Relaxed crystal structures

ThSiAs (P4/nmm), relaxed in r2SCAN+rVV10:
{"group": "P4/nmm", "origin": 2, "cell": {"a": 4.106, "c": 8.308}, "sites": [["Th", "2c", 0.25, 0.25, 0.288], ["Si", "2a", 0.75, 0.25, 0], ["As", "2c", 0.25, 0.25, 0.6551]]}

NbSiAs (P4/nmm), relaxed in r2SCAN+rVV10:
{"group": "P4/nmm", "origin": 2, "cell": {"a": 3.496, "c": 7.899}, "sites": [["Nb", "2c", 0.25, 0.25, 0.2546], ["Si", "2a", 0.75, 0.25, 0], ["As", "2c", 0.25, 0.25, 0.6127]]}

TiSiAs (P4/nmm), relaxed in r2SCAN+rVV10:
{"group": "P4/nmm", "origin": 2, "cell": {"a": 3.457, "c": 7.829}, "sites": [["Ti", "2c", 0.25, 0.25, 0.2609], ["Si", "2a", 0.75, 0.25, 0], ["As", "2c", 0.25, 0.25, 0.6155]]}

YGeSi (Cmcm), relaxed in r2SCAN+rVV10:
{"group": "Cmcm", "cell": {"a": 3.857, "b": 16.795, "c": 3.824}, "sites": [["Y", "4c", 0, 0.1103, 0.25], ["Si", "4c", 0, 0.7475, 0.25], ["Ge", "4c", 0, 0.454, 0.25]]}

ScGeSi (Cmcm), relaxed in r2SCAN+rVV10:
{"group": "Cmcm", "cell": {"a": 3.767, "b": 14.901, "c": 3.719}, "sites": [["Sc", "4c", 0, 0.1052, 0.25], ["Si", "4c", 0, 0.749, 0.25], ["Ge", "4c", 0, 0.4435, 0.25]]}

TiSiAs (I4/mmm), relaxed in r2SCAN+rVV10:
{"group": "I4/mmm", "cell": {"a": 3.454, "c": 15.814}, "sites": [["Ti", "4e", 0, 0, 0.1331], ["Si", "4c", 0, 0.5, 0], ["As", "4e", 0, 0, 0.3068]]}

PaSiAs (I4/mmm), relaxed in r2SCAN+rVV10:
{"group": "I4/mmm", "cell": {"a": 3.948, "c": 16.071}, "sites": [["Pa", "4e", 0, 0, 0.1365], ["Si", "4c", 0, 0.5, 0], ["As", "4e", 0, 0, 0.3198]]}

NbSiB (Cmcm), relaxed in r2SCAN+rVV10:
{"group": "Cmcm", "cell": {"a": 3.379, "b": 13.581, "c": 3.24}, "sites": [["Nb", "4c", 0, 0.0975, 0.25], ["Si", "4c", 0, 0.7493, 0.25], ["B", "4c", 0, 0.4693, 0.25]]}

TiSiAs (Pnma), relaxed in r2SCAN+rVV10:
{"group": "Pnma", "cell": {"a": 6.228, "b": 3.447, "c": 8.776}, "sites": [["Ti", "4c", 0.2364, 0.25, 0.3358], ["Si", "4c", 0.122, 0.25, 0.0423], ["As", "4c", 0.1039, 0.25, 0.641]]}

TiSiAs (C2/m), relaxed in r2SCAN+rVV10:
{"group": "C2/m", "cell": {"a": 8.886, "b": 3.422, "c": 6.793, "beta": 111.54}, "sites": [["Ti", "4i", 0.8264, 0, 0.3472], ["Si", "4i", 0.1586, 0, 0.0418], ["As", "4i", 0.5426, 0, 0.3306]]}
